Relaxed point defects in Zr4CuAl7 (R-3m)

Each is one defect in a periodic cell, named by the atoms that it adds and removes. Nearby atoms may have rearranged, and its site needn't be the most stable one. Unless it was free, the lattice is the bulk crystal's, which may come from another functional.

One Zr vacancy (Al28Cu4Zr15), relaxed in r2SCAN:
47
Lattice="-5.3038 -3.0621 8.4919 0 6.1243 8.4919 -5.3038 3.0621 -8.4919" pbc="T T T"
Al -9.301 0.755 -2.033
Al -1.307 0.755 -2.033
Al -5.304 7.677 -2.033
Zr -5.304 3.062 -0.661
Zr -7.958 1.53 0.548
Zr -2.65 1.53 0.548
Zr -5.304 6.127 0.548
Al -5.304 1.523 2.026
Al -6.637 3.832 2.026
Al -3.971 3.832 2.026
Zr -8.047 1.478 3.759
Zr -2.56 1.478 3.759
Zr -5.304 6.23 3.759
Al -5.304 3.062 4.235
Zr -5.304 0.001 4.772
Zr -7.955 4.593 4.772
Zr -2.653 4.593 4.772
Al -6.637 2.293 6.441
Al -3.971 2.293 6.441
Al -5.304 4.601 6.441
Al -7.906 0.005 6.473
Al -2.701 0.005 6.473
Al -9.252 2.337 6.473
Al -1.355 2.337 6.473
Al -6.65 6.845 6.473
Al -3.958 6.845 6.473
Zr -5.304 0.005 7.951
Zr -7.951 4.591 7.951
Zr -2.656 4.591 7.951
Cu -7.944 1.538 8.502
Cu -2.664 1.538 8.502
Cu -5.304 6.11 8.502
Zr -5.304 3.062 9.036
Al -5.304 -1.529 10.489
Al -6.644 0.767 10.54
Al -3.964 0.767 10.54
Al -7.962 3.05 10.54
Al -2.646 3.05 10.54
Al -9.28 5.358 10.489
Al -6.622 5.37 10.54
Al -3.986 5.37 10.54
Al -1.328 5.358 10.489
Zr -5.304 3.062 12.21
Al -5.304 0.055 12.744
Al -7.908 4.566 12.744
Al -2.699 4.566 12.744
Cu -5.304 3.062 16.971

One Cu vacancy (Al28Cu3Zr16, net moment 4.4 μB), relaxed in r2SCAN:
47
Lattice="-5.3038 -3.0621 8.4919 0 6.1243 8.4919 -5.3038 3.0621 -8.4919" pbc="T T T"
Al -2.652 1.531 -4.246
Zr -5.304 3.062 -3.738
Al -9.295 0.758 -1.984
Al -6.617 0.763 -2.046
Al -3.991 0.763 -2.046
Al -1.313 0.758 -1.984
Al -7.952 3.075 -2.046
Al -2.656 3.075 -2.046
Al -6.638 5.349 -2.046
Al -3.969 5.349 -2.046
Al -5.304 7.671 -1.984
Zr -5.304 3.062 -0.541
Cu -5.304 0 0
Cu -2.652 4.593 0
Zr -7.929 1.547 0.552
Zr -2.679 1.547 0.552
Zr -5.304 6.093 0.552
Al -5.304 1.518 2.042
Al -6.641 3.834 2.042
Al -3.966 3.834 2.042
Zr -7.955 1.531 3.717
Zr -2.652 1.531 3.717
Zr -5.304 6.124 3.717
Al -2.652 -1.531 4.246
Al -5.304 3.062 4.246
Al 0 3.062 4.246
Zr -5.304 0.001 4.775
Zr -7.955 4.593 4.775
Zr -2.652 4.593 4.775
Al -6.641 2.29 6.45
Al -3.966 2.29 6.45
Al -5.304 4.607 6.45
Zr -5.304 0.031 7.94
Zr -7.929 4.578 7.94
Zr -2.679 4.578 7.94
Cu -2.652 1.531 8.492
Zr -5.304 3.062 9.033
Al -5.304 -1.546 10.476
Al -6.638 0.775 10.537
Al -3.969 0.775 10.537
Al -7.952 3.05 10.537
Al -2.656 3.05 10.537
Al -9.295 5.366 10.476
Al -6.617 5.361 10.537
Al -3.991 5.361 10.537
Al -1.313 5.366 10.476
Zr -5.304 3.062 12.23

One Al vacancy (Al27Cu4Zr16, net moment 7.3 μB), relaxed in r2SCAN:
47
Lattice="-5.3038 -3.0621 8.4919 0 6.1243 8.4919 -5.3038 3.0621 -8.4919" pbc="T T T"
Al -2.652 1.531 -4.246
Zr -5.304 3.062 -3.721
Al -9.288 0.762 -2.036
Al -6.613 0.765 -2.032
Al -3.994 0.765 -2.032
Al -1.319 0.762 -2.036
Al -7.948 3.077 -2.032
Al -2.659 3.077 -2.032
Al -6.639 5.345 -2.032
Al -3.969 5.345 -2.032
Al -5.304 7.663 -2.036
Zr -5.304 3.062 -0.525
Cu -5.304 0 0
Cu 0 0 0
Cu -2.652 4.593 0
Zr -7.947 1.536 0.565
Zr -2.661 1.536 0.565
Zr -5.304 6.114 0.565
Al -5.304 1.533 2.118
Al -6.628 3.827 2.118
Al -3.979 3.827 2.118
Zr -7.987 1.513 3.709
Zr -2.621 1.513 3.709
Zr -5.304 6.16 3.709
Al -2.652 -1.531 4.246
Al 0 3.062 4.246
Zr -5.304 -0.036 4.782
Zr -7.987 4.611 4.782
Zr -2.621 4.611 4.782
Al -6.628 2.297 6.374
Al -3.979 2.297 6.374
Al -5.304 4.592 6.374
Zr -5.304 0.01 7.927
Zr -7.947 4.588 7.927
Zr -2.661 4.588 7.927
Cu -2.652 1.531 8.492
Zr -5.304 3.062 9.017
Al -5.304 -1.539 10.528
Al -6.639 0.779 10.524
Al -3.969 0.779 10.524
Al -7.948 3.047 10.524
Al -2.659 3.047 10.524
Al -9.288 5.363 10.528
Al -6.613 5.36 10.524
Al -3.994 5.36 10.524
Al -1.319 5.363 10.528
Zr -5.304 3.062 12.213
